Relaxed structures: PdAu3Sn6

Films of PdAu3Sn6 with (11-20) faces were cut to different thicknesses. Each has the bulk's composition, and bare surfaces. The in-plane lattice was held at the bulk's, and all atoms relaxed.

The (11-20) surface of PdAu3Sn6 (P3m1), 4.5 Å film, relaxed in r2SCAN:
20
Lattice="13.2373 0 0 0 7.8621 0 0 0 15.2573" pbc="T T F"
Sn 5.526 3.753 6.3
Sn 3.93 6.691 6.276
Sn 10.663 3.872 6.365
Sn 12.241 6.69 6.443
Sn 8.011 0.755 6.565
Sn 1.332 1.852 6.647
Pd 0.046 4.23 6.837
Au 2.863 4.222 6.88
Au 6.598 6.221 6.864
Au 9.482 6.266 6.936
Au 9.482 2.335 8.321
Pd 0.046 0.298 8.42
Au 2.863 0.291 8.377
Au 6.598 2.29 8.393
Sn 1.332 5.783 8.61
Sn 8.011 4.686 8.693
Sn 12.241 2.759 8.815
Sn 10.663 7.803 8.893
Sn 3.93 2.76 8.981
Sn 5.526 7.684 8.958

The (11-20) surface of PdAu3Sn6 (P3m1), 4.5 Å film, relaxed in PBEsol:
20
Lattice="13.1164 0 0 0 7.8264 0 0 0 15.2573" pbc="T T F"
Sn 5.515 3.731 6.328
Sn 3.865 6.658 6.293
Sn 10.54 3.858 6.391
Sn 12.144 6.635 6.441
Sn 7.925 0.822 6.563
Sn 1.336 1.797 6.645
Pd 0.048 4.177 6.828
Au 2.838 4.171 6.833
Au 6.546 6.226 6.791
Au 9.381 6.275 6.876
Pd 0.048 0.264 8.429
Au 2.838 0.258 8.425
Au 9.381 2.361 8.381
Au 6.546 2.313 8.466
Sn 1.336 5.71 8.613
Sn 7.925 4.735 8.695
Sn 12.144 2.722 8.816
Sn 5.515 7.644 8.93
Sn 10.54 7.772 8.866
Sn 3.865 2.744 8.964

The (11-20) surface of PdAu3Sn6 (P3m1), 6.8 Å film, relaxed in r2SCAN:
30
Lattice="13.2373 0 0 0 7.8621 0 0 0 17.5146" pbc="T T F"
Sn 5.601 3.756 6.203
Sn 3.872 6.7 6.234
Sn 10.601 3.824 6.289
Sn 12.299 6.624 6.433
Sn 8.082 1.056 6.676
Au 6.631 6.273 6.745
Sn 1.326 1.625 6.784
Pd 0.07 4.142 6.786
Au 2.854 4.223 6.81
Au 9.452 6.294 6.797
Au 2.795 0.162 8.757
Pd 13.212 0.208 8.757
Au 6.662 2.377 8.757
Au 9.506 2.505 8.757
Sn 3.985 2.712 8.757
Sn 12.237 2.792 8.757
Sn 7.985 4.836 8.757
Sn 1.278 5.619 8.757
Sn 5.499 7.72 8.757
Sn 10.577 7.828 8.757
Sn 1.326 1.625 10.731
Pd 0.07 4.142 10.728
Au 2.854 4.223 10.705
Au 9.452 6.294 10.718
Sn 8.082 1.056 10.838
Au 6.631 6.273 10.769
Sn 12.299 6.624 11.081
Sn 10.601 3.824 11.226
Sn 5.601 3.756 11.311
Sn 3.872 6.7 11.281

The (11-20) surface of PdAu3Sn6 (P3m1), 6.8 Å film, relaxed in PBEsol:
30
Lattice="13.1164 0 0 0 7.8264 0 0 0 17.5146" pbc="T T F"
Sn 5.587 3.757 6.26
Sn 10.473 3.808 6.332
Sn 3.801 6.654 6.289
Sn 12.213 6.58 6.462
Sn 8.002 1.105 6.641
Au 6.579 6.298 6.716
Sn 1.319 1.579 6.76
Pd 0.062 4.09 6.773
Au 2.821 4.155 6.78
Au 9.368 6.306 6.763
Au 2.772 0.124 8.757
Pd 13.103 0.184 8.757
Au 6.599 2.412 8.757
Au 9.403 2.499 8.757
Sn 3.913 2.682 8.757
Sn 12.138 2.75 8.757
Sn 7.932 4.874 8.757
Sn 1.268 5.541 8.757
Sn 5.489 7.703 8.757
Sn 10.463 7.789 8.757
Pd 0.062 4.09 10.741
Au 2.821 4.155 10.734
Sn 1.319 1.579 10.754
Au 6.579 6.298 10.799
Au 9.368 6.306 10.751
Sn 8.002 1.105 10.874
Sn 12.213 6.58 11.053
Sn 10.473 3.808 11.183
Sn 3.801 6.654 11.226
Sn 5.587 3.757 11.255

The (11-20) surface of PdAu3Sn6 (P3m1), 9.0 Å film, relaxed in r2SCAN:
40
Lattice="13.2373 0 0 0 7.8621 0 0 0 19.772" pbc="T T F"
Sn 5.625 3.817 6.346
Sn 10.561 3.835 6.346
Sn 3.905 6.633 6.282
Sn 12.357 6.637 6.423
Sn 8.103 1.142 6.6
Sn 1.243 1.497 6.651
Pd 0.039 4.068 6.738
Au 6.681 6.364 6.716
Au 9.526 6.384 6.736
Au 2.84 4.148 6.814
Au 2.798 0.032 8.688
Sn 12.326 2.709 8.749
Sn 8.101 5.013 8.75
Sn 1.188 5.475 8.735
Sn 5.634 7.82 8.743
Au 6.626 2.527 8.788
Au 9.473 2.506 8.797
Sn 3.783 2.62 8.818
Sn 10.563 7.841 8.773
Pd 0.01 0.174 8.855
Pd 0.01 4.105 10.917
Sn 8.101 1.082 11.022
Sn 1.188 1.544 11.037
Sn 5.634 3.889 11.029
Sn 10.563 3.91 10.999
Au 9.473 6.437 10.975
Au 6.626 6.458 10.984
Sn 3.783 6.551 10.954
Sn 12.326 6.64 11.023
Au 2.798 3.963 11.084
Pd 0.039 0.137 13.034
Au 2.84 0.217 12.958
Au 9.526 2.453 13.036
Au 6.681 2.433 13.056
Sn 1.243 5.428 13.121
Sn 8.103 5.073 13.172
Sn 12.357 2.706 13.349
Sn 5.625 7.748 13.426
Sn 10.561 7.766 13.426
Sn 3.905 2.702 13.49

The (11-20) surface of PdAu3Sn6 (P3m1), 9.0 Å film, relaxed in PBEsol:
40
Lattice="13.1164 0 0 0 7.8264 0 0 0 19.772" pbc="T T F"
Sn 3.821 6.604 6.333
Sn 5.595 3.811 6.376
Sn 10.447 3.826 6.39
Sn 12.258 6.588 6.458
Sn 8.025 1.16 6.596
Sn 1.262 1.487 6.657
Au 6.61 6.368 6.692
Au 9.426 6.383 6.709
Pd 0.038 4.033 6.752
Au 2.809 4.09 6.778
Au 2.771 0.034 8.723
Pd 0.011 0.143 8.839
Au 6.572 2.524 8.787
Au 9.383 2.511 8.799
Sn 3.745 2.609 8.808
Sn 12.227 2.677 8.769
Sn 8.022 5.026 8.75
Sn 1.212 5.412 8.758
Sn 5.599 7.784 8.751
Sn 10.444 7.804 8.774
Pd 0.011 4.057 10.933
Sn 8.022 1.113 11.022
Sn 1.212 1.499 11.014
Au 2.771 3.947 11.049
Sn 5.599 3.871 11.021
Sn 10.444 3.89 10.998
Au 6.572 6.437 10.985
Au 9.383 6.424 10.973
Sn 3.745 6.523 10.964
Sn 12.227 6.59 11.003
Pd 0.038 0.12 13.02
Au 2.809 0.177 12.994
Au 6.61 2.454 13.08
Au 9.426 2.47 13.063
Sn 1.262 5.4 13.115
Sn 8.025 5.073 13.176
Sn 12.258 2.674 13.314
Sn 3.821 2.691 13.439
Sn 5.595 7.724 13.396
Sn 10.447 7.739 13.382
